Relaxed structures: I4/mcm AgAuF4(100) on Pa-3 SrN2O6(100)

2 cells of AgAuF4(100) on 2 of SrN2O6(100), with [010] along [011]; the film is strained by +0.6% and −3.4% in the plane and +3.0% along its normal. The learned potential PET-MAD placed the film on the substrate, for up to three pairs of terminations. DFT then relaxed up to 6 Å on each side of the interface, with the rest of the substrate held and the rest of the film rigid, and the same atoms of each slab alone.

The interface (32 Ag, 32 Au, 128 F, 40 N, 120 O and 20 Sr atoms), relaxed in r2SCAN+rVV10:
372
Lattice="7.684 7.684 0 -7.684 7.684 0 0 0 56" pbc="T T F"
O -1.781 7.111 6.748
O 5.903 7.111 6.748
O -2.052 3.276 6.751
O -2.052 10.96 6.751
O -0.298 2.014 6.984
O -3.547 5.858 6.991
O 4.137 5.858 6.991
O -0.298 9.698 6.984
N -1.403 2.42 7.361
N -2.435 6.258 7.364
N 5.249 6.258 7.364
N -1.403 10.104 7.361
O -1.899 1.939 8.443
O -1.939 5.778 8.446
O 5.745 5.778 8.446
O -1.899 9.623 8.443
Sr -3.77 3.848 8.688
O 1.594 5.395 8.666
Sr -0.069 7.69 8.686
Sr 7.615 7.69 8.686
O -5.437 9.236 8.662
O 2.247 9.236 8.662
Sr -3.77 11.532 8.688
O 1.594 13.079 8.666
N 1.154 4.989 9.769
N -4.998 8.831 9.764
N 2.687 8.831 9.764
N 1.154 12.673 9.769
O 1.659 3.982 10.311
O 0.217 5.588 10.334
O -5.509 7.827 10.31
O 2.175 7.827 10.31
O -4.061 9.429 10.329
O 3.623 9.429 10.329
O 1.659 11.666 10.311
O 0.217 13.272 10.334
O -0.188 1.721 10.844
O -2.157 4.004 10.803
O -3.653 5.565 10.843
O 4.031 5.565 10.843
O -1.693 7.853 10.796
O 5.991 7.853 10.796
O -0.188 9.405 10.844
O -2.157 11.688 10.803
N -2.636 5.03 11.333
N -1.208 8.872 11.332
N 6.476 8.873 11.332
N -2.636 12.714 11.333
O -2.098 5.518 12.35
O -1.744 9.36 12.35
O 5.94 9.36 12.35
O -2.098 13.202 12.35
Sr 0 3.842 12.518
Sr -3.842 7.684 12.518
Sr 3.842 7.684 12.518
Sr 0 11.526 12.518
O 2.098 2.166 12.687
O -5.94 6.008 12.687
O 1.744 6.008 12.687
O 2.098 9.85 12.687
N 2.646 2.647 13.714
N -6.489 6.488 13.714
N 1.195 6.489 13.714
N 2.646 10.331 13.714
O 0.168 5.94 14.194
O -4.011 9.782 14.194
O 3.674 9.782 14.194
O 0.168 13.624 14.194
O 2.166 3.674 14.262
O -6.008 7.516 14.262
O 1.676 7.516 14.262
O 2.166 11.358 14.262
O -1.676 3.674 14.616
O -2.166 7.516 14.616
O 5.518 7.516 14.616
O -1.676 11.358 14.616
O -0.168 2.098 14.685
O -3.674 5.94 14.685
O 4.01 5.94 14.685
O -0.168 9.782 14.685
N -1.196 2.646 15.165
N -2.647 6.488 15.165
N 5.037 6.489 15.165
N -1.196 10.331 15.165
O -1.744 2.166 16.192
O -2.098 6.008 16.192
O 5.586 6.008 16.192
O -1.744 9.85 16.192
Sr 0 0 16.36
Sr -3.842 3.842 16.36
Sr 3.842 3.842 16.36
Sr 0 7.684 16.36
O 1.744 5.518 16.529
O -5.586 9.36 16.529
O 2.098 9.36 16.529
O 1.744 13.202 16.529
N 1.195 5.037 17.556
N -5.037 8.879 17.556
N 2.646 8.879 17.556
N 1.195 12.721 17.556
O 0.168 5.586 18.036
O -4.011 9.428 18.036
O 3.674 9.428 18.036
O 0.168 13.27 18.036
O 1.676 4.011 18.104
O -5.518 7.852 18.104
O 2.166 7.852 18.104
O 1.676 11.694 18.104
O -0.168 1.744 18.527
O -2.166 4.01 18.458
O -3.674 5.586 18.527
O 4.01 5.586 18.527
O -1.676 7.852 18.458
O 6.008 7.853 18.458
O -0.168 9.428 18.527
O -2.166 11.694 18.458
N -1.196 1.195 19.007
N -2.647 5.037 19.007
N 5.037 5.038 19.007
N -1.196 8.879 19.007
O -2.098 5.518 20.034
O -1.744 9.36 20.034
O 5.94 9.36 20.034
O -2.098 13.202 20.034
Sr 0 3.842 20.202
Sr -3.842 7.684 20.202
Sr 3.842 7.684 20.202
Sr 0 11.526 20.202
O 1.76 5.981 20.341
O 2.095 2.121 20.387
O -5.95 6.021 20.407
O 2.171 9.929 20.418
N 1.186 6.501 21.323
N -5.058 10.294 21.411
N 2.724 10.397 21.443
N 1.205 14.161 21.445
O 0.163 5.973 21.813
O 1.641 7.556 21.823
O 2.149 3.643 21.93
O -4.052 9.745 21.917
O 3.751 9.838 21.903
O 0.169 13.619 21.904
O -5.983 7.465 22.026
O 2.259 11.412 21.998
O -0.168 1.966 22.328
O -2.162 7.531 22.294
O -1.747 11.39 22.341
O -1.499 3.676 22.446
O -3.596 5.908 22.375
O 3.914 5.939 22.38
O 5.4 7.522 22.385
O -0.203 9.869 22.358
N -1.041 2.612 22.936
N -2.647 6.539 22.883
N 4.881 6.515 22.925
N -1.237 10.372 22.862
Sr 0.061 7.728 23.937
O -1.752 9.854 23.876
O -1.48 2.201 24.041
O 5.344 6.082 24.003
O -2.169 6.176 23.99
Sr 3.799 3.848 24.078
Sr -3.659 3.855 24.133
O 2.077 9.559 24.112
Sr -0.104 15.198 24.068
O 1.421 5.093 24.242
O -5.736 9.483 24.249
O 1.99 13.205 24.277
O 2.612 7.544 24.675
N 2.81 8.762 24.756
O -0.017 12.643 24.839
N 1.205 12.5 24.964
N 0.858 4.903 25.34
N -5.272 9.01 25.307
O 3.738 9.234 25.474
O -0.036 5.7 25.733
O -5.825 8.02 25.84
O -4.254 9.526 25.837
O 1.691 11.667 25.778
O 1.171 3.927 26.06
F 3.511 5.407 26.103
F -0.138 9.014 26.163
F -2.21 11.294 26.166
F -2.386 3.875 26.414
F 6.26 8.011 26.407
F -4.068 5.895 26.834
F 1.735 7.335 27.125
F 0.349 13.846 27.118
Au 4.532 4.6 27.519
Ag 3.972 7.917 27.564
Ag 0.139 11.492 27.592
Au -3.821 4.181 27.694
Au -0.009 7.872 27.732
Au -0.064 0.227 27.802
Ag -4.072 8.053 27.81
Ag -0.214 4.331 27.907
F -1.761 8.431 28.393
F -0.49 1.996 28.52
F 4.173 10.147 28.563
F 3.588 5.672 28.839
F -2.047 11.436 28.869
F 2.349 12.154 28.879
F -6.279 7.766 29.065
F 0.152 6.614 29.199
F 1.516 3.914 29.597
F 5.476 7.664 29.597
F 2.383 8.262 29.635
F -4.165 9.695 29.588
F 0.341 10.124 29.571
F -1.739 4.459 29.688
F -3.581 6.541 29.661
F -0.285 13.353 29.694
Ag -1.942 2.208 30.577
Au 1.893 2.309 30.635
Ag 1.973 6.077 30.632
Ag -1.918 9.882 30.632
Au 1.964 9.873 30.637
Ag -5.779 6.057 30.696
Au -1.993 6.112 30.714
Au 5.774 6.058 30.676
F 0.269 2.631 31.66
F 4.161 6.47 31.693
F -2.247 7.773 31.704
F -5.45 8.364 31.671
F 3.556 9.569 31.705
F 1.588 11.5 31.653
F -1.632 12.121 31.721
F -0.396 5.699 31.756
F -2.286 3.722 32.496
F 2.263 4.603 32.479
F -4.088 5.761 32.475
F 1.556 7.564 32.496
F 6.105 8.445 32.479
F -0.246 9.603 32.475
F -3.621 10.24 32.472
F 0.221 14.082 32.472
Au -0.015 0.32 33.549
Au 3.827 4.162 33.549
Ag -3.853 8.004 33.531
Ag -0.011 11.846 33.531
Au -3.854 4.159 33.557
Ag -0.009 4.162 33.58
Au -0.012 8.001 33.557
Ag 3.833 8.004 33.58
F -0.247 1.921 34.631
F 3.595 5.763 34.631
F 0.218 6.396 34.644
F -6.135 7.568 34.621
F -1.581 8.449 34.623
F 4.06 10.238 34.644
F -2.293 11.41 34.621
F 2.261 12.291 34.623
F 1.675 3.84 35.371
F -1.7 4.477 35.368
F -3.5 6.524 35.375
F 5.517 7.682 35.371
F 2.142 8.319 35.368
F -4.207 9.485 35.393
F 0.342 10.366 35.375
F -0.365 13.327 35.393
Ag -1.932 2.241 36.427
Au -1.936 6.083 36.445
Ag 1.91 6.083 36.427
Au 1.906 9.925 36.445
Au 1.909 2.238 36.453
Ag -5.772 6.083 36.477
Au 5.751 6.08 36.453
Ag -1.93 9.925 36.477
F 0.34 2.686 37.52
F -0.372 5.647 37.518
F 4.182 6.528 37.52
F -2.168 7.684 37.528
F -5.545 8.317 37.54
F 3.47 9.489 37.518
F 1.674 11.526 37.528
F -1.703 12.159 37.54
F -2.286 3.722 38.289
F 2.263 4.603 38.272
F -4.088 5.761 38.268
F 1.556 7.564 38.289
F 6.105 8.445 38.272
F -0.246 9.603 38.268
F -3.621 10.24 38.265
F 0.221 14.082 38.265
Au -0.015 0.32 39.342
Au -3.854 4.159 39.35
Au 3.827 4.162 39.342
Ag -3.853 8.004 39.324
Au -0.012 8.001 39.35
Ag -0.011 11.846 39.324
Ag -0.009 4.162 39.373
Ag 3.833 8.004 39.373
F -0.247 1.921 40.424
F 3.595 5.763 40.424
F 0.218 6.396 40.437
F -6.135 7.568 40.414
F -1.581 8.449 40.416
F 4.06 10.238 40.437
F -2.293 11.41 40.414
F 2.261 12.291 40.416
F 1.675 3.84 41.165
F -1.7 4.477 41.161
F -3.5 6.524 41.168
F 5.517 7.682 41.165
F 2.142 8.319 41.161
F -4.207 9.485 41.186
F 0.342 10.366 41.168
F -0.365 13.327 41.186
Ag -1.932 2.241 42.22
Au 1.909 2.238 42.247
Au -1.936 6.083 42.238
Ag 1.91 6.083 42.22
Au 5.751 6.08 42.247
Au 1.906 9.925 42.238
Ag -5.772 6.083 42.27
Ag -1.93 9.925 42.27
F 0.34 2.686 43.313
F -0.372 5.647 43.311
F 4.182 6.528 43.313
F -2.168 7.684 43.321
F -5.545 8.317 43.333
F 3.47 9.489 43.311
F 1.674 11.526 43.321
F -1.703 12.159 43.333
F -2.219 3.807 44.138
F 2.194 4.519 44.136
F -4.142 5.815 44.147
F 1.623 7.649 44.138
F 6.036 8.361 44.136
F -0.3 9.657 44.147
F -3.571 10.193 44.152
F 0.271 14.035 44.152
Au -0.038 0.306 45.161
Au 3.804 4.149 45.161
Au -3.833 4.175 45.158
Ag -0.016 4.165 45.238
Ag -3.857 8.002 45.221
Au 0.009 8.017 45.158
Ag 3.826 8.007 45.238
Ag -0.015 11.844 45.221
F -0.35 1.942 46.174
F 3.492 5.784 46.174
F 0.315 6.385 46.177
F -6.095 7.645 46.179
F -1.622 8.369 46.17
F 4.157 10.227 46.177
F -2.253 11.487 46.179
F 2.22 12.211 46.17
F 1.568 3.829 47.187
F -1.609 4.491 47.199
F -3.525 6.437 47.192
F 5.41 7.671 47.187
F 2.233 8.333 47.199
F -4.196 9.572 47.192
F 0.317 10.279 47.192
F -0.354 13.414 47.192
Au 1.806 2.144 48.148
Ag -1.938 2.236 48.069
Au 5.648 5.986 48.148
Ag -5.783 6.086 48.067
Ag 1.904 6.078 48.069
Au -1.841 6.184 48.148
Ag -1.94 9.928 48.067
Au 2.001 10.026 48.148
F 0.137 2.427 49.083
F -0.171 5.911 49.083
F 3.979 6.269 49.083
F -2.089 7.858 49.082
F -5.617 8.159 49.088
F 3.671 9.753 49.083
F 1.753 11.7 49.082
F -1.775 12.001 49.088

The strained slab of I4/mcm AgAuF4(100) alone (32 Ag, 32 Au and 128 F atoms), relaxed in r2SCAN+rVV10:
192
Lattice="7.684 7.684 0 -7.684 7.684 0 0 0 35.84" pbc="T T F"
F -2.029 4.078 6.785
F 2.081 4.361 6.782
F -3.951 6.008 6.784
F 1.812 7.919 6.785
F 5.922 8.202 6.782
F -0.11 9.85 6.784
F -3.683 10.112 6.784
F 0.159 13.953 6.784
Au -0.084 0.265 7.711
Au 3.758 4.107 7.711
Au -3.708 4.329 7.711
Au 0.133 8.17 7.711
Ag 0.026 4.217 7.811
Ag -3.819 8.06 7.811
Ag 3.867 8.059 7.811
Ag 0.023 11.901 7.811
F -0.322 1.96 8.654
F 3.521 5.801 8.655
F 0.369 6.475 8.654
F -6.08 7.7 8.662
F -1.557 8.415 8.659
F 4.212 10.317 8.653
F -2.238 11.542 8.662
F 2.285 12.257 8.658
F 1.613 3.92 9.668
F -1.564 4.515 9.671
F -3.506 6.498 9.668
F 5.455 7.762 9.668
F 2.278 8.357 9.671
F -4.131 9.618 9.666
F 0.336 10.341 9.668
F -0.289 13.46 9.666
Ag -1.899 2.3 10.6
Ag -5.739 6.138 10.617
Ag 1.943 6.141 10.6
Ag -1.897 9.98 10.617
Au 1.925 2.284 10.681
Au 5.767 6.126 10.681
Au -1.878 6.151 10.683
Au 1.964 9.993 10.683
F 0.311 2.657 11.704
F -0.264 5.782 11.707
F 4.153 6.499 11.704
F -2.189 7.798 11.684
F -5.45 8.321 11.684
F 3.578 9.624 11.707
F 1.653 11.64 11.683
F -1.608 12.163 11.684
F -2.252 3.778 12.517
F 2.297 4.66 12.5
F -4.053 5.818 12.496
F 1.59 7.62 12.517
F 6.139 8.502 12.5
F -0.211 9.66 12.496
F -3.587 10.297 12.493
F 0.255 14.139 12.493
Au 0.02 0.376 13.57
Au -3.82 4.216 13.578
Ag 0.025 4.219 13.601
Au 3.862 4.219 13.57
Ag -3.819 8.06 13.552
Au 0.022 8.058 13.578
Ag 3.867 8.061 13.601
Ag 0.023 11.902 13.552
F -6.1 7.625 14.642
F -1.547 8.506 14.644
F -2.258 11.467 14.642
F 2.295 12.348 14.644
F -0.213 1.978 14.652
F 3.629 5.82 14.652
F 0.253 6.453 14.665
F 4.095 10.295 14.665
F 1.71 3.897 15.393
F -1.666 4.534 15.389
F -3.466 6.581 15.396
F 5.552 7.739 15.393
F 2.176 8.376 15.389
F -4.173 9.541 15.414
F 0.376 10.423 15.396
F -0.331 13.383 15.414
Ag -1.898 2.297 16.448
Ag 1.944 6.139 16.448
Au 1.943 2.295 16.474
Ag -5.737 6.14 16.498
Au -1.901 6.14 16.466
Au 5.785 6.137 16.474
Ag -1.896 9.982 16.498
Au 1.941 9.982 16.466
F 0.374 2.743 17.541
F -0.337 5.704 17.539
F 4.216 6.585 17.541
F -2.134 7.741 17.549
F 3.505 9.546 17.539
F 1.708 11.583 17.549
F -5.51 8.374 17.561
F -1.668 12.216 17.561
F -2.252 3.778 18.31
F 2.297 4.66 18.293
F -4.053 5.818 18.289
F 1.59 7.62 18.31
F 6.139 8.502 18.293
F -0.211 9.66 18.289
F -3.587 10.297 18.286
F 0.255 14.139 18.286
Ag -3.819 8.06 19.345
Ag 0.023 11.902 19.345
Au 0.02 0.376 19.363
Au -3.82 4.216 19.371
Ag 0.025 4.219 19.394
Au 3.862 4.219 19.363
Au 0.022 8.058 19.371
Ag 3.867 8.061 19.394
F -0.213 1.978 20.445
F 3.629 5.82 20.445
F -6.1 7.625 20.435
F -1.547 8.506 20.438
F -2.258 11.467 20.435
F 2.295 12.348 20.438
F 0.253 6.453 20.458
F 4.095 10.295 20.458
F 1.71 3.897 21.186
F -1.666 4.534 21.182
F -3.466 6.581 21.189
F 5.552 7.739 21.186
F 2.176 8.376 21.182
F -4.173 9.541 21.207
F 0.376 10.423 21.189
F -0.331 13.383 21.207
Ag -1.898 2.297 22.241
Ag 1.944 6.139 22.241
Au 1.943 2.295 22.268
Ag -5.737 6.14 22.291
Au -1.901 6.14 22.259
Au 5.785 6.137 22.268
Ag -1.896 9.982 22.291
Au 1.941 9.982 22.259
F 0.374 2.743 23.334
F -0.337 5.704 23.332
F 4.216 6.585 23.334
F -2.134 7.741 23.342
F 3.505 9.546 23.332
F 1.708 11.583 23.342
F -5.51 8.374 23.354
F -1.668 12.216 23.354
F -2.184 3.864 24.16
F 2.229 4.576 24.157
F -4.107 5.871 24.168
F 1.658 7.706 24.16
F 6.071 8.418 24.157
F -0.265 9.713 24.168
F -3.536 10.249 24.173
F 0.306 14.091 24.173
Au -0.003 0.363 25.182
Au -3.799 4.232 25.18
Au 3.839 4.205 25.182
Ag -3.823 8.059 25.242
Au 0.043 8.074 25.18
Ag 0.019 11.901 25.242
Ag 0.019 4.222 25.259
Ag 3.861 8.064 25.259
F -0.316 1.999 26.195
F 3.526 5.841 26.195
F 0.349 6.442 26.198
F -6.06 7.702 26.2
F -1.587 8.426 26.191
F 4.191 10.284 26.198
F -2.218 11.544 26.2
F 2.255 12.268 26.191
F 1.603 3.886 27.208
F -1.574 4.548 27.22
F -3.49 6.493 27.213
F 5.445 7.728 27.208
F 2.268 8.39 27.22
F -4.162 9.629 27.213
F 0.352 10.335 27.213
F -0.32 13.471 27.213
Ag -1.903 2.293 28.09
Ag -5.748 6.143 28.088
Ag 1.939 6.135 28.09
Ag -1.906 9.985 28.088
Au 1.84 2.201 28.169
Au 5.682 6.043 28.169
Au -1.806 6.24 28.169
Au 2.036 10.082 28.169
F 0.172 2.484 29.104
F -0.136 5.968 29.105
F 4.014 6.326 29.104
F -2.054 7.915 29.103
F -5.583 8.216 29.109
F 3.706 9.81 29.105
F 1.788 11.757 29.103
F -1.741 12.058 29.109
